Relaxed structures: Fm-3m NaF(100) on Pm-3m RbCaF3(100)

2 cells of NaF(100) on 1 of RbCaF3(100), with [010] along [010]; the film is strained by −2.4% and −2.4% in the plane and +1.0% along its normal. The learned potential PET-MAD placed the film on the substrate, for up to three pairs of terminations. DFT then relaxed up to 6 Å on each side of the interface, with the rest of the substrate held and the rest of the film rigid, and the same atoms of each slab alone.

The interface (5 Ca, 31 F, 16 Na and 5 Rb atoms), relaxed in r2SCAN+rVV10:
57
Lattice="4.4376 0 0 0 4.4376 0 0 0 51.84" pbc="T T F"
F 2.217 2.223 6.657
Rb 4.436 4.436 6.876
F 2.213 0 8.896
Ca 2.214 2.217 8.859
F 4.434 2.214 8.892
F 2.22 2.222 11.091
Rb 4.432 4.434 11.123
F 2.219 0 13.307
F 0 2.219 13.307
Ca 2.219 2.219 13.307
Rb 0 0 15.526
F 2.219 2.219 15.526
F 2.219 0 17.745
F 0 2.219 17.745
Ca 2.219 2.219 17.745
Rb 0 0 19.963
F 2.219 2.219 19.963
F 2.219 0 22.182
F 0 2.219 22.182
Ca 2.219 2.219 22.182
F 2.221 2.218 24.396
Rb 0 4.436 24.437
F 0.004 2.216 26.623
Ca 2.223 2.217 26.576
F 2.223 4.436 26.625
F 2.225 2.216 28.889
Na 0.006 2.216 28.992
Na 2.226 4.435 28.996
F 0.007 4.434 29.148
F 0.006 2.215 31.334
Na 2.225 2.215 31.32
F 2.225 4.434 31.335
Na 0.007 4.434 31.359
Na 0.006 2.213 33.642
F 2.225 2.213 33.642
Na 2.225 4.432 33.644
F 0.007 4.432 33.66
F 0.006 2.213 35.957
Na 2.225 2.213 35.957
Na 0.006 4.432 35.957
F 2.225 4.432 35.957
Na 0.006 2.213 38.253
F 2.225 2.213 38.253
F 0.006 4.432 38.253
Na 2.225 4.432 38.253
F 0.006 2.213 40.549
Na 2.225 2.213 40.549
Na 0.006 4.432 40.549
F 2.225 4.432 40.549
Na 0.012 2.217 42.862
F 2.232 2.217 42.854
F 0.013 4.436 42.854
Na 2.231 4.436 42.862
F 0.007 2.212 45.193
Na 2.225 2.212 45.152
Na 0.006 4.43 45.152
F 2.226 4.431 45.193

The strained slab of Fm-3m NaF(100) alone (16 F and 16 Na atoms), relaxed in r2SCAN+rVV10:
32
Lattice="4.4376 0 0 0 4.4376 0 0 0 30.24" pbc="T T F"
F 2.225 2.211 7.039
F 0.007 4.43 7.042
Na 0.006 2.211 7.058
Na 2.226 4.43 7.056
F 0.006 2.212 9.363
Na 2.225 2.212 9.355
Na 0.006 4.43 9.362
F 2.225 4.431 9.362
Na 0.006 2.212 11.674
F 2.224 2.212 11.672
F 0.005 4.431 11.673
Na 2.224 4.43 11.671
F 0.006 2.211 13.982
Na 2.225 2.211 13.982
Na 0.006 4.43 13.982
F 2.225 4.43 13.982
Na 0.006 2.211 16.278
F 2.225 2.211 16.278
F 0.006 4.43 16.278
Na 2.225 4.43 16.278
F 0.006 2.211 18.574
Na 2.225 2.211 18.574
Na 0.006 4.43 18.574
F 2.225 4.43 18.574
Na 0.011 2.215 20.887
F 2.232 2.216 20.879
F 0.013 4.434 20.879
Na 2.23 4.434 20.887
F 0.006 2.211 23.218
Na 2.224 2.21 23.178
Na 0.006 4.429 23.178
F 2.225 4.429 23.218

The interface (5 Ca, 31 F, 16 Na and 5 Rb atoms), relaxed in r2SCAN+rVV10:
57
Lattice="4.4376 0 0 0 4.4376 0 0 0 51.84" pbc="T T F"
Ca 2.216 2.218 6.596
F 4.434 2.216 6.591
F 2.211 4.437 6.586
Rb 4.434 0 8.733
F 2.22 2.219 8.754
F 2.219 0 10.976
F 0 2.219 10.976
Ca 2.219 2.219 10.976
Rb 0 0 13.195
F 2.219 2.219 13.195
F 2.219 0 15.414
F 0 2.219 15.414
Ca 2.219 2.219 15.414
Rb 0 0 17.633
F 2.219 2.219 17.633
F 2.219 0 19.851
F 0 2.219 19.851
Ca 2.219 2.219 19.851
Rb 4.437 0.019 22.032
F 2.216 2.207 22.064
Ca 2.211 2.21 24.292
F 4.431 2.198 24.253
F 2.197 4.43 24.262
Rb 4.361 4.419 26.31
F 2.305 2.232 26.49
Na 2.39 2.252 28.76
F 2.426 0.036 29.012
F 0.172 2.264 29.03
Na 0.21 0.048 29.304
F 2.396 2.257 31.35
Na 2.403 0.038 31.399
Na 0.173 2.26 31.392
F 0.186 0.04 31.472
Na 0.178 0.037 33.743
F 2.398 0.039 33.713
F 0.177 2.257 33.712
Na 2.393 2.258 33.694
F 0.174 0.039 36.018
Na 2.393 0.039 36.018
Na 0.174 2.258 36.018
F 2.393 2.258 36.018
Na 0.174 0.039 38.315
F 2.393 0.039 38.315
F 0.174 2.258 38.315
Na 2.393 2.258 38.315
F 0.174 0.039 40.611
Na 2.393 0.039 40.611
Na 0.174 2.258 40.611
F 2.393 2.258 40.611
Na 0.18 0.043 42.923
F 2.4 0.043 42.915
F 0.181 2.262 42.915
Na 2.399 2.262 42.923
Na 2.393 0.038 45.214
Na 0.174 2.257 45.214
F 0.175 0.039 45.254
F 2.394 2.257 45.254
